Relaxed structures from a DFT study of Cd on Ga's site in GaN (P63mc)

They can include metastable forms and reference structures, such as a clean host or a free molecule. Learned potentials proposed many of the starting structures, and made any amorphous part.

A periodic cell (CdGa149N150, net moment 1 μB), relaxed in HSE06:
300
Lattice="15.9242 0 0 -7.9621 13.7908 0 0 0 15.534" pbc="T T T"
Ga 6.381 1.841 0.001
Ga 9.543 1.846 0.003
Cd 0.051 1.868 0.021
Ga 12.688 1.871 0.023
Ga 7.958 4.599 -0.001
Ga 11.14 4.607 0
Ga -3.194 7.369 0.001
Ga 3.192 7.364 0.001
Ga 6.369 7.351 -0.001
Ga 9.55 7.353 -0.001
Ga -4.77 10.098 0.001
Ga 1.592 10.115 -0.001
Ga 4.778 10.1 0.003
Ga 7.967 10.103 0
Ga 6.372 12.812 0.023
Ga 0.001 12.871 -0.001
Ga 3.182 12.87 0.003
N 3.18 1.833 1.951
N 6.37 1.839 1.953
N 9.552 1.84 1.954
N 12.734 1.84 1.962
N -1.597 4.603 1.955
N 1.585 4.596 1.951
N 4.772 4.594 1.951
N 7.959 4.596 1.952
N 11.145 4.597 1.953
N -3.19 7.357 1.955
N -0.002 7.356 1.95
N 3.185 7.356 1.953
N 6.368 7.353 1.952
N 9.551 7.353 1.952
N -4.778 10.108 1.955
N -1.593 10.113 1.951
N 1.593 10.114 1.952
N 4.777 10.111 1.954
N 7.961 10.112 1.953
N -6.367 12.865 1.955
N -3.185 12.87 1.95
N 0.001 12.872 1.952
N 3.186 12.872 1.954
N 6.368 12.867 1.962
N -0.014 1.831 2.168
Ga 1.598 0.906 2.625
Ga 4.775 0.918 2.587
Ga 7.959 0.919 2.59
Ga 11.14 0.919 2.596
Ga 14.315 0.91 2.638
Ga -0.009 3.689 2.625
Ga 3.176 3.672 2.585
Ga 6.366 3.677 2.587
Ga 9.552 3.679 2.59
Ga 12.74 3.684 2.596
Ga -1.595 6.44 2.59
Ga 1.59 6.435 2.587
Ga 4.775 6.433 2.587
Ga 7.96 6.435 2.589
Ga 11.145 6.437 2.589
Ga -3.185 9.194 2.591
Ga -0.001 9.194 2.586
Ga 3.183 9.192 2.59
Ga 6.37 9.191 2.59
Ga 9.554 9.191 2.589
Ga -4.775 11.947 2.59
Ga 4.773 11.947 2.596
Ga -1.593 11.952 2.586
Ga 1.591 11.951 2.589
Ga 7.968 11.95 2.596
N 4.779 0.918 4.541
N 7.961 0.918 4.542
N 11.141 0.919 4.546
N 3.182 3.676 4.542
N 6.368 3.677 4.54
N 9.552 3.677 4.542
N 12.737 3.677 4.549
N -1.596 6.439 4.543
N 1.592 6.438 4.541
N 4.776 6.435 4.54
N 7.96 6.435 4.541
N 11.145 6.436 4.542
N -3.185 9.194 4.542
N 0 9.195 4.54
N 3.183 9.193 4.542
N 6.368 9.192 4.542
N 9.553 9.192 4.542
N -4.776 11.948 4.543
N 4.774 11.947 4.546
N -1.592 11.951 4.54
N 1.591 11.952 4.541
N 7.961 11.95 4.549
N 1.605 0.908 4.577
N 14.309 0.907 4.585
N -0.004 3.695 4.577
Ga -0.003 1.837 5.168
Ga 3.19 1.838 5.186
Ga 6.369 1.839 5.176
Ga 9.55 1.84 5.179
Ga 12.729 1.84 5.194
Ga -1.598 4.604 5.19
Ga 1.594 4.602 5.186
Ga 4.775 4.596 5.174
Ga 7.959 4.597 5.177
Ga 11.143 4.598 5.178
Ga -3.187 7.357 5.177
Ga -0.001 7.356 5.175
Ga 3.184 7.355 5.176
Ga 6.368 7.353 5.177
Ga 9.552 7.354 5.177
Ga -4.777 10.111 5.177
Ga -1.592 10.113 5.176
Ga 1.591 10.113 5.177
Ga 4.775 10.109 5.179
Ga 7.961 10.11 5.178
Ga -6.367 12.863 5.19
Ga -3.185 12.87 5.175
Ga -0.001 12.871 5.177
Ga 3.182 12.87 5.18
Ga 6.365 12.862 5.194
N -0.001 1.838 7.131
N 3.189 1.839 7.137
N 6.37 1.839 7.128
N 9.552 1.839 7.131
N 12.733 1.84 7.143
N -1.598 4.601 7.14
N 1.595 4.6 7.137
N 4.779 4.598 7.126
N 7.96 4.597 7.13
N 11.142 4.599 7.129
N -3.188 7.356 7.129
N -0.001 7.357 7.128
N 3.185 7.356 7.128
N 6.368 7.354 7.13
N 9.552 7.354 7.13
N -4.778 10.111 7.129
N -1.593 10.113 7.129
N 1.592 10.113 7.13
N 4.776 10.111 7.131
N 7.961 10.108 7.129
N -6.369 12.865 7.14
N -3.184 12.87 7.128
N 0 12.871 7.13
N 3.183 12.87 7.132
N 6.368 12.866 7.143
Ga 1.591 0.919 7.762
Ga 4.78 0.917 7.764
Ga 7.96 0.919 7.765
Ga 11.141 0.918 7.768
Ga 14.332 0.92 7.764
Ga -0.001 3.677 7.762
Ga 3.188 3.679 7.764
Ga 6.368 3.677 7.764
Ga 9.552 3.678 7.766
Ga 12.733 3.682 7.766
Ga -1.594 6.441 7.765
Ga 1.592 6.439 7.764
Ga 4.776 6.435 7.764
Ga 7.96 6.435 7.766
Ga 11.145 6.437 7.765
Ga -3.185 9.194 7.764
Ga -0.001 9.194 7.765
Ga 3.183 9.193 7.765
Ga 6.369 9.191 7.766
Ga 9.554 9.192 7.765
Ga -4.774 11.949 7.765
Ga 4.773 11.948 7.768
Ga 7.962 11.945 7.766
Ga -1.593 11.951 7.765
Ga 1.59 11.951 7.766
N 1.594 0.918 9.717
N 4.782 0.916 9.714
N 7.962 0.919 9.718
N 11.142 0.917 9.719
N 14.332 0.92 9.722
N -0.001 3.68 9.717
N 3.189 3.68 9.711
N 6.369 3.677 9.717
N 9.552 3.678 9.719
N 12.733 3.682 9.714
N -1.593 6.443 9.714
N 1.592 6.442 9.714
N 4.777 6.436 9.717
N 7.961 6.435 9.719
N 11.145 6.437 9.718
N -3.184 9.194 9.716
N 0 9.195 9.718
N 3.184 9.194 9.718
N 6.369 9.192 9.719
N 9.554 9.192 9.718
N -4.772 11.948 9.714
N 4.773 11.949 9.719
N 7.962 11.944 9.714
N -1.591 11.952 9.718
N 1.592 11.952 9.72
Ga 3.191 1.841 10.341
Ga 12.733 1.844 10.338
Ga -1.598 4.603 10.34
Ga 1.598 4.602 10.341
Ga -6.367 12.863 10.34
Ga 6.371 12.863 10.338
Ga 0.004 1.842 10.351
Ga 6.37 1.839 10.353
Ga 9.552 1.84 10.353
Ga 4.777 4.597 10.354
Ga 7.96 4.597 10.354
Ga 11.143 4.6 10.355
Ga -3.186 7.357 10.353
Ga -0.001 7.357 10.354
Ga 3.185 7.356 10.353
Ga 6.368 7.354 10.354
Ga 9.553 7.355 10.354
Ga -4.777 10.111 10.353
Ga -1.593 10.113 10.354
Ga 1.592 10.113 10.354
Ga 4.777 10.11 10.353
Ga 7.962 10.109 10.355
Ga -3.184 12.87 10.354
Ga -0.001 12.871 10.354
Ga 3.183 12.871 10.354
N 0.006 1.843 12.318
N 3.2 1.845 12.285
N 6.374 1.84 12.305
N 9.553 1.841 12.307
N 12.729 1.847 12.291
N -1.609 4.61 12.284
N 1.605 4.607 12.285
N 4.778 4.598 12.307
N 7.96 4.597 12.308
N 11.142 4.599 12.308
N -3.19 7.358 12.304
N -0.001 7.357 12.307
N 3.187 7.359 12.305
N 6.369 7.354 12.308
N 9.552 7.354 12.307
N -4.777 10.108 12.304
N -1.592 10.114 12.307
N 1.593 10.115 12.307
N 4.778 10.112 12.307
N 7.961 10.108 12.308
N -6.367 12.851 12.283
N -3.184 12.87 12.307
N 0.002 12.872 12.307
N 3.187 12.873 12.309
N 6.372 12.858 12.291
Ga 1.623 0.898 12.915
Ga 4.781 0.92 12.941
Ga 7.962 0.919 12.941
Ga 11.144 0.922 12.937
Ga 14.322 0.914 12.873
Ga -0.003 3.715 12.915
Ga 3.182 3.676 12.937
Ga 6.368 3.677 12.943
Ga 9.552 3.68 12.943
Ga 12.739 3.685 12.937
Ga -1.597 6.442 12.942
Ga 1.594 6.439 12.941
Ga 4.776 6.435 12.943
Ga 7.961 6.435 12.942
Ga 11.145 6.439 12.942
Ga -3.185 9.194 12.942
Ga 0 9.195 12.943
Ga 3.185 9.194 12.941
Ga 6.37 9.191 12.943
Ga 9.556 9.192 12.942
Ga -4.775 11.945 12.942
Ga 4.778 11.949 12.937
Ga 7.968 11.948 12.937
Ga -1.592 11.952 12.943
Ga 1.592 11.952 12.943
N 1.757 0.801 14.815
N 14.126 0.801 14.812
N -0.02 3.879 14.815
N 4.811 0.914 14.893
N 7.968 0.918 14.895
N 11.131 0.918 14.894
N 3.178 3.674 14.894
N 6.369 3.678 14.897
N 9.552 3.68 14.898
N 12.736 3.688 14.896
N 4.777 6.435 14.897
N 7.96 6.435 14.896
N 11.142 6.44 14.896
N -1.612 6.476 14.893
N 1.605 6.468 14.893
N -3.182 9.196 14.894
N 0.003 9.202 14.895
N 3.186 9.2 14.895
N 6.37 9.19 14.898
N 9.556 9.188 14.896
N -4.752 11.915 14.893
N 4.768 11.939 14.894
N 7.969 11.944 14.896
N -1.584 11.951 14.895
N 1.595 11.954 14.897
Ga 3.212 1.825 15.527
Ga -1.604 4.643 15.531
Ga 1.594 4.628 15.527
Ga 4.772 4.594 15.531
Ga -0.003 7.363 15.528
Ga -1.592 10.114 15.531
Ga -6.335 12.839 15.531
Ga -3.18 12.866 15.528

A periodic cell (CdGa149N150, charge -1), relaxed in HSE06:
300
Lattice="15.9242 0 0 -7.9621 13.7908 0 0 0 15.534" pbc="T T T"
Cd -0.001 1.838 0.006
Ga 6.381 1.84 0.001
Ga 9.542 1.84 0.001
Ga 7.961 4.599 -0.001
Ga -3.193 7.364 0.001
Ga 3.192 7.364 0.001
Ga 6.371 7.354 -0.001
Ga 9.552 7.354 -0.001
Ga -4.773 10.102 0.001
Ga 4.772 10.102 0.001
N 3.189 1.836 1.954
N 6.373 1.84 1.956
N 9.55 1.84 1.956
N 12.734 1.836 1.954
N -1.594 4.602 1.954
N 1.592 4.602 1.954
N 4.777 4.597 1.953
N 7.961 4.598 1.954
N 11.146 4.597 1.953
N -3.189 7.357 1.956
N -0.001 7.356 1.951
N 3.188 7.357 1.956
N 6.37 7.354 1.954
N 9.553 7.354 1.954
N -4.777 10.109 1.956
N -1.593 10.113 1.953
N 1.592 10.113 1.953
N 4.776 10.109 1.956
N 7.961 10.113 1.953
N -6.366 12.868 1.954
N -3.184 12.87 1.951
N -0.001 12.871 1.953
N 3.183 12.87 1.951
N 6.365 12.868 1.954
N -0.001 1.838 2.186
Ga 1.598 0.915 2.619
Ga 4.777 0.92 2.586
Ga 7.961 0.919 2.59
Ga 11.146 0.92 2.586
Ga 14.325 0.915 2.619
Ga -0.001 3.685 2.619
Ga 3.178 3.674 2.584
Ga 6.368 3.678 2.587
Ga 9.555 3.678 2.587
Ga 12.745 3.674 2.584
Ga -1.594 6.435 2.586
Ga 1.593 6.435 2.586
Ga 4.777 6.434 2.587
Ga 7.961 6.435 2.588
Ga 11.146 6.434 2.587
Ga -3.185 9.194 2.59
Ga -0.001 9.193 2.585
Ga 3.184 9.194 2.59
Ga 6.37 9.194 2.587
Ga 9.553 9.194 2.587
Ga -4.779 11.951 2.586
Ga -1.594 11.952 2.585
Ga 1.592 11.952 2.585
Ga 4.777 11.951 2.586
Ga 7.961 11.959 2.584
N 4.782 0.918 4.543
N 7.961 0.918 4.543
N 11.141 0.918 4.543
N 3.185 3.677 4.544
N 6.37 3.678 4.542
N 9.553 3.678 4.542
N 12.738 3.677 4.544
N -1.595 6.441 4.543
N 1.594 6.441 4.543
N 4.778 6.436 4.542
N 7.961 6.435 4.542
N 11.145 6.436 4.542
N -3.184 9.194 4.543
N -0.001 9.195 4.54
N 3.183 9.194 4.543
N 6.369 9.192 4.542
N 9.554 9.192 4.542
N -4.775 11.947 4.543
N 4.773 11.947 4.543
N -1.592 11.951 4.541
N 1.59 11.951 4.54
N 7.961 11.951 4.544
N 1.612 0.907 4.579
N 14.31 0.907 4.579
N -0.001 3.701 4.579
Ga -0.001 1.838 5.155
Ga 3.191 1.838 5.186
Ga 6.37 1.838 5.176
Ga 9.552 1.838 5.176
Ga 12.732 1.838 5.186
Ga -1.596 4.602 5.186
Ga 1.595 4.602 5.186
Ga 4.776 4.596 5.174
Ga 7.961 4.597 5.177
Ga 11.147 4.596 5.174
Ga -3.186 7.356 5.176
Ga -0.001 7.355 5.175
Ga 3.185 7.356 5.176
Ga 6.369 7.355 5.177
Ga 9.554 7.355 5.177
Ga -4.777 10.112 5.176
Ga -1.592 10.113 5.176
Ga 1.591 10.113 5.176
Ga 4.776 10.112 5.176
Ga 7.961 10.114 5.174
Ga -6.367 12.865 5.186
Ga -3.185 12.871 5.175
Ga -0.001 12.87 5.176
Ga 3.184 12.871 5.175
Ga 6.366 12.865 5.186
N -0.001 1.838 7.123
N 3.19 1.84 7.138
N 6.371 1.839 7.129
N 9.552 1.839 7.129
N 12.733 1.84 7.138
N -1.598 4.601 7.138
N 1.596 4.601 7.138
N 4.78 4.599 7.127
N 7.961 4.597 7.13
N 11.143 4.599 7.127
N -3.187 7.356 7.129
N -0.001 7.357 7.128
N 3.186 7.356 7.129
N 6.37 7.354 7.13
N 9.553 7.354 7.13
N -4.778 10.111 7.129
N -1.593 10.113 7.13
N 1.591 10.113 7.13
N 4.776 10.111 7.129
N 7.961 10.109 7.127
N -6.369 12.865 7.138
N -3.184 12.87 7.128
N -0.001 12.871 7.13
N 3.182 12.87 7.128
N 6.368 12.865 7.138
Ga 1.589 0.921 7.761
Ga 4.779 0.918 7.766
Ga 7.961 0.919 7.766
Ga 11.143 0.918 7.766
Ga 14.334 0.921 7.761
Ga -0.001 3.674 7.761
Ga 3.188 3.679 7.765
Ga 6.369 3.678 7.766
Ga 9.554 3.678 7.766
Ga 12.735 3.679 7.765
Ga -1.593 6.439 7.766
Ga 1.592 6.438 7.766
Ga 4.777 6.435 7.766
Ga 7.961 6.435 7.766
Ga 11.146 6.435 7.766
Ga -3.186 9.193 7.766
Ga -0.001 9.194 7.767
Ga 3.184 9.193 7.766
Ga 6.369 9.193 7.766
Ga 9.554 9.193 7.766
Ga -4.775 11.95 7.766
Ga 4.774 11.95 7.766
Ga 7.961 11.947 7.765
Ga -1.593 11.952 7.767
Ga 1.592 11.952 7.767
N 1.592 0.919 9.714
N 4.782 0.916 9.715
N 7.961 0.918 9.718
N 11.141 0.916 9.715
N 14.331 0.919 9.714
N -0.001 3.678 9.714
N 3.19 3.68 9.711
N 6.37 3.678 9.718
N 9.553 3.678 9.718
N 12.733 3.681 9.711
N -1.593 6.442 9.715
N 1.592 6.442 9.715
N 4.777 6.436 9.718
N 7.961 6.435 9.719
N 11.145 6.436 9.718
N -3.185 9.194 9.718
N -0.001 9.195 9.719
N 3.184 9.194 9.718
N 6.369 9.193 9.718
N 9.554 9.193 9.718
N -4.773 11.948 9.715
N 4.771 11.949 9.715
N 7.961 11.945 9.711
N -1.592 11.951 9.719
N 1.591 11.951 9.719
Ga 3.188 1.841 10.345
Ga 12.735 1.841 10.345
Ga -1.597 4.599 10.345
Ga 1.595 4.599 10.345
Ga -6.37 12.867 10.345
Ga 6.369 12.867 10.345
Ga -0.001 1.838 10.364
Ga 6.369 1.838 10.356
Ga 9.553 1.838 10.356
Ga 4.777 4.597 10.357
Ga 7.961 4.596 10.356
Ga 11.146 4.597 10.357
Ga -3.186 7.355 10.356
Ga -0.001 7.355 10.357
Ga 3.184 7.355 10.356
Ga 6.369 7.355 10.356
Ga 9.554 7.355 10.356
Ga -4.778 10.113 10.356
Ga -1.593 10.113 10.356
Ga 1.592 10.113 10.356
Ga 4.776 10.113 10.356
Ga 7.961 10.113 10.357
Ga -3.186 12.871 10.357
Ga -0.001 12.871 10.356
Ga 3.184 12.871 10.357
N -0.001 1.838 12.315
N 3.2 1.846 12.284
N 6.373 1.84 12.305
N 9.55 1.84 12.305
N 12.723 1.846 12.284
N -1.608 4.606 12.284
N 1.606 4.606 12.284
N 4.781 4.599 12.308
N 7.961 4.597 12.308
N 11.142 4.599 12.308
N -3.189 7.357 12.305
N -0.001 7.355 12.308
N 3.187 7.357 12.305
N 6.37 7.354 12.308
N 9.553 7.354 12.308
N -4.777 10.109 12.305
N -1.593 10.113 12.308
N 1.592 10.113 12.308
N 4.776 10.109 12.305
N 7.961 10.108 12.308
N -6.369 12.853 12.284
N -3.185 12.871 12.308
N -0.001 12.871 12.308
N 3.184 12.871 12.308
N 6.368 12.853 12.284
Ga 1.614 0.906 12.93
Ga 4.777 0.922 12.947
Ga 7.961 0.92 12.945
Ga 11.146 0.922 12.947
Ga 14.309 0.906 12.93
Ga -0.001 3.703 12.93
Ga 3.182 3.676 12.941
Ga 6.369 3.677 12.945
Ga 9.554 3.677 12.945
Ga 12.741 3.676 12.941
Ga -1.596 6.434 12.947
Ga 1.595 6.434 12.947
Ga 4.776 6.436 12.945
Ga 7.961 6.435 12.944
Ga 11.146 6.436 12.945
Ga -3.186 9.193 12.945
Ga -0.001 9.192 12.946
Ga 3.185 9.193 12.945
Ga 6.369 9.194 12.945
Ga 9.554 9.194 12.945
Ga -4.78 11.95 12.947
Ga 4.779 11.95 12.947
Ga -1.594 11.952 12.946
Ga 1.593 11.952 12.946
Ga 7.961 11.955 12.941
N 1.778 0.812 14.82
N 14.145 0.812 14.82
N -0.001 3.892 14.82
N 4.819 0.918 14.896
N 7.961 0.918 14.897
N 11.104 0.918 14.896
N 3.187 3.679 14.895
N 6.373 3.68 14.898
N 9.55 3.68 14.898
N 12.736 3.679 14.895
N 4.781 6.437 14.898
N 7.961 6.435 14.897
N 11.142 6.437 14.898
N -1.613 6.473 14.896
N 1.612 6.473 14.896
N -3.185 9.194 14.897
N -0.001 9.199 14.898
N 3.183 9.194 14.897
N 6.37 9.189 14.898
N 9.553 9.189 14.898
N -4.756 11.916 14.896
N -1.589 11.949 14.898
N 1.587 11.949 14.898
N 4.754 11.916 14.896
N 7.961 11.948 14.895
Ga 3.209 1.825 15.525
Ga 12.714 1.825 15.525
Ga -1.594 4.625 15.525
Ga 1.593 4.625 15.525
Ga 4.774 4.595 15.531
Ga 11.149 4.595 15.531
Ga -0.001 7.356 15.527
Ga -1.593 10.113 15.531
Ga 1.592 10.113 15.531
Ga 7.961 10.116 15.531
Ga -6.346 12.856 15.525
Ga -3.185 12.871 15.527
Ga -0.001 12.871 15.531
Ga 3.183 12.871 15.527
Ga 6.345 12.856 15.525

A periodic cell (CdGa149N150, net moment 1 μB), relaxed in DD-r2SCAN (18.4% exact exchange):
300
Lattice="15.8551 0 0 -7.9275 13.7309 0 0 0 15.4707" pbc="T T T"
Ga 6.354 1.833 0.001
Ga 9.501 1.838 0.004
Cd 0.055 1.863 0.022
Ga 12.628 1.867 0.026
Ga 7.923 4.579 0
Ga 11.092 4.588 0.001
Ga -3.18 7.338 0.002
Ga 3.178 7.333 0.001
Ga 6.342 7.319 0
Ga 9.509 7.321 0
Ga -4.749 10.055 0.002
Ga 1.586 10.072 -0.001
Ga 4.757 10.056 0.004
Ga 7.933 10.059 0.001
Ga 0.002 12.815 -0.001
Ga 3.168 12.814 0.003
Ga 6.345 12.75 0.026
N 3.166 1.825 1.943
N 6.343 1.831 1.945
N 9.511 1.832 1.946
N -1.59 4.583 1.947
N 1.578 4.576 1.943
N 4.751 4.574 1.943
N 7.925 4.577 1.944
N 11.097 4.577 1.946
N -3.176 7.326 1.947
N -0.001 7.325 1.942
N 3.171 7.324 1.945
N 6.34 7.322 1.944
N 9.51 7.322 1.945
N -4.757 10.065 1.947
N -1.586 10.07 1.943
N 1.586 10.071 1.944
N 4.756 10.067 1.946
N 7.927 10.068 1.946
N -6.339 12.809 1.947
N -3.171 12.814 1.942
N 0.001 12.816 1.944
N 3.172 12.817 1.947
N 12.679 1.832 1.955
N 6.34 12.811 1.955
N -0.015 1.822 2.162
Ga 1.591 0.903 2.615
Ga 4.755 0.915 2.576
Ga 7.925 0.915 2.58
Ga 11.091 0.915 2.587
Ga 14.252 0.906 2.629
Ga -0.009 3.673 2.615
Ga 3.162 3.657 2.575
Ga 6.338 3.662 2.577
Ga 9.51 3.664 2.58
Ga 12.685 3.668 2.587
Ga -1.588 6.413 2.58
Ga 1.583 6.407 2.576
Ga 4.754 6.405 2.577
Ga 7.925 6.407 2.579
Ga 11.096 6.409 2.58
Ga -3.17 9.155 2.581
Ga 0 9.154 2.576
Ga 3.169 9.153 2.58
Ga 6.342 9.151 2.58
Ga 9.513 9.152 2.58
Ga -4.754 11.896 2.58
Ga -1.586 11.9 2.576
Ga 1.584 11.9 2.579
Ga 4.752 11.895 2.587
Ga 7.934 11.899 2.587
N 4.758 0.915 4.522
N 7.926 0.915 4.523
N 11.093 0.915 4.528
N 3.168 3.66 4.523
N 6.341 3.662 4.521
N 9.51 3.662 4.523
N 12.682 3.662 4.531
N -1.589 6.412 4.525
N 1.586 6.41 4.522
N 4.755 6.407 4.521
N 7.926 6.407 4.523
N 11.096 6.408 4.523
N -3.171 9.155 4.524
N 0 9.155 4.521
N 3.17 9.154 4.523
N 6.341 9.152 4.523
N 9.512 9.152 4.523
N -4.755 11.896 4.525
N -1.585 11.9 4.521
N 1.585 11.9 4.523
N 4.753 11.896 4.528
N 7.926 11.899 4.531
N 1.599 0.904 4.559
N 14.247 0.903 4.567
N -0.003 3.679 4.559
Ga -0.003 1.83 5.148
Ga 3.176 1.831 5.166
Ga 6.341 1.831 5.155
Ga 9.508 1.832 5.159
Ga 12.673 1.832 5.174
Ga -1.591 4.584 5.17
Ga 1.588 4.582 5.166
Ga 4.754 4.576 5.153
Ga 7.925 4.577 5.156
Ga 11.095 4.579 5.157
Ga -3.173 7.325 5.156
Ga -0.001 7.325 5.155
Ga 3.17 7.323 5.155
Ga 6.34 7.321 5.156
Ga 9.511 7.322 5.157
Ga -4.756 10.067 5.156
Ga -1.585 10.07 5.156
Ga 1.584 10.069 5.157
Ga 4.755 10.065 5.159
Ga 7.927 10.066 5.157
Ga -6.339 12.808 5.17
Ga -3.17 12.815 5.155
Ga -0.001 12.815 5.157
Ga 3.168 12.814 5.16
Ga 6.338 12.806 5.174
N -0.001 1.831 7.102
N 3.175 1.832 7.108
N 6.343 1.831 7.099
N 9.51 1.832 7.102
N 12.678 1.833 7.115
N -1.59 4.581 7.111
N 1.588 4.58 7.108
N 4.758 4.578 7.097
N 7.926 4.577 7.101
N 11.094 4.579 7.1
N -3.174 7.324 7.1
N 0 7.326 7.098
N 3.172 7.324 7.099
N 6.341 7.322 7.101
N 9.511 7.323 7.101
N -4.757 10.067 7.1
N -1.585 10.07 7.1
N 1.585 10.07 7.101
N 4.756 10.067 7.102
N 7.927 10.065 7.1
N -6.341 12.81 7.111
N -3.17 12.815 7.098
N 0 12.816 7.101
N 3.169 12.815 7.103
N 6.34 12.81 7.115
Ga 1.585 0.916 7.731
Ga 4.759 0.914 7.733
Ga 7.926 0.915 7.734
Ga 11.093 0.914 7.737
Ga 14.27 0.916 7.734
Ga 0 3.661 7.731
Ga 3.174 3.664 7.732
Ga 6.341 3.662 7.733
Ga 9.51 3.663 7.735
Ga 12.678 3.666 7.735
Ga -1.587 6.413 7.734
Ga 1.585 6.412 7.733
Ga 4.756 6.407 7.733
Ga 7.926 6.407 7.735
Ga 11.097 6.409 7.734
Ga -3.171 9.154 7.733
Ga -0.001 9.155 7.734
Ga 3.17 9.153 7.734
Ga 6.341 9.152 7.735
Ga 9.513 9.153 7.734
Ga -4.752 11.897 7.734
Ga -1.585 11.9 7.734
Ga 1.584 11.9 7.735
Ga 4.752 11.897 7.737
Ga 7.928 11.893 7.735
N 1.587 0.914 9.678
N 4.762 0.912 9.675
N 7.928 0.915 9.679
N 11.094 0.914 9.68
N 14.27 0.916 9.684
N 0 3.664 9.678
N 3.176 3.665 9.671
N 6.342 3.662 9.678
N 9.511 3.663 9.68
N 12.678 3.666 9.674
N -1.586 6.415 9.675
N 1.585 6.415 9.675
N 4.756 6.408 9.678
N 7.927 6.408 9.679
N 11.097 6.409 9.678
N -3.17 9.155 9.677
N 0 9.156 9.679
N 3.171 9.155 9.679
N 6.342 9.153 9.68
N 9.513 9.153 9.678
N -4.751 11.896 9.675
N -1.584 11.9 9.679
N 1.585 11.9 9.68
N 4.752 11.897 9.68
N 7.928 11.893 9.674
Ga 0.005 1.834 10.309
Ga 3.178 1.834 10.299
Ga 6.343 1.831 10.311
Ga 9.51 1.833 10.312
Ga 12.677 1.837 10.296
Ga -1.591 4.584 10.299
Ga 1.591 4.582 10.299
Ga 4.757 4.578 10.313
Ga 7.926 4.577 10.313
Ga 11.095 4.58 10.313
Ga -3.172 7.326 10.311
Ga 0 7.325 10.312
Ga 3.171 7.324 10.311
Ga 6.341 7.322 10.313
Ga 9.512 7.323 10.312
Ga -4.756 10.068 10.311
Ga -1.586 10.07 10.312
Ga 1.585 10.07 10.312
Ga 4.756 10.067 10.312
Ga 7.928 10.065 10.313
Ga -6.339 12.808 10.299
Ga -3.17 12.815 10.312
Ga 0 12.816 10.312
Ga 3.169 12.815 10.313
Ga 6.343 12.807 10.296
N 3.187 1.838 12.235
N 12.674 1.84 12.241
N -1.602 4.59 12.233
N 1.599 4.588 12.235
N -6.339 12.795 12.233
N 6.344 12.803 12.241
N 0.007 1.835 12.269
N 6.347 1.832 12.255
N 9.512 1.833 12.257
N 4.758 4.578 12.257
N 7.926 4.577 12.258
N 11.094 4.579 12.258
N -3.175 7.327 12.254
N 0 7.325 12.257
N 3.174 7.327 12.255
N 6.341 7.323 12.258
N 9.511 7.322 12.257
N -4.756 10.064 12.254
N -1.585 10.07 12.256
N 1.587 10.071 12.257
N 4.758 10.068 12.257
N 7.927 10.065 12.258
N -3.17 12.815 12.257
N 0.002 12.816 12.257
N 3.173 12.817 12.26
Ga 14.262 0.911 12.815
Ga 1.618 0.895 12.862
Ga 4.761 0.916 12.889
Ga 7.928 0.916 12.889
Ga 11.096 0.918 12.885
Ga -0.002 3.701 12.862
Ga 3.169 3.661 12.885
Ga 6.341 3.662 12.891
Ga 9.511 3.664 12.891
Ga 12.684 3.67 12.885
Ga -1.59 6.414 12.89
Ga 1.588 6.412 12.889
Ga 4.756 6.408 12.891
Ga 7.926 6.408 12.89
Ga 11.098 6.411 12.89
Ga -3.171 9.155 12.89
Ga 0 9.155 12.891
Ga 3.171 9.155 12.889
Ga 6.343 9.152 12.891
Ga 9.515 9.152 12.89
Ga -4.753 11.894 12.89
Ga -1.585 11.9 12.891
Ga 1.586 11.901 12.891
Ga 4.757 11.897 12.885
Ga 7.934 11.897 12.885
N 14.057 0.793 14.749
N 1.752 0.796 14.753
N 4.792 0.911 14.832
N 7.935 0.914 14.834
N 11.084 0.915 14.834
N 3.164 3.658 14.833
N 6.342 3.663 14.836
N 9.511 3.665 14.837
N 12.681 3.673 14.836
N -0.02 3.866 14.753
N -1.605 6.45 14.833
N 1.599 6.441 14.832
N 4.757 6.408 14.836
N 7.926 6.407 14.835
N 11.094 6.413 14.836
N 9.515 9.149 14.836
N -3.168 9.156 14.834
N 0.003 9.162 14.835
N 3.173 9.161 14.834
N 6.343 9.151 14.837
N -4.731 11.863 14.833
N -1.577 11.899 14.835
N 1.589 11.903 14.836
N 4.748 11.888 14.834
N 7.935 11.893 14.836
Ga 3.2 1.817 15.463
Ga -1.597 4.625 15.469
Ga 1.587 4.61 15.463
Ga 4.751 4.574 15.468
Ga -0.002 7.331 15.465
Ga -1.584 10.07 15.469
Ga -6.307 12.783 15.469
Ga -3.165 12.81 15.465
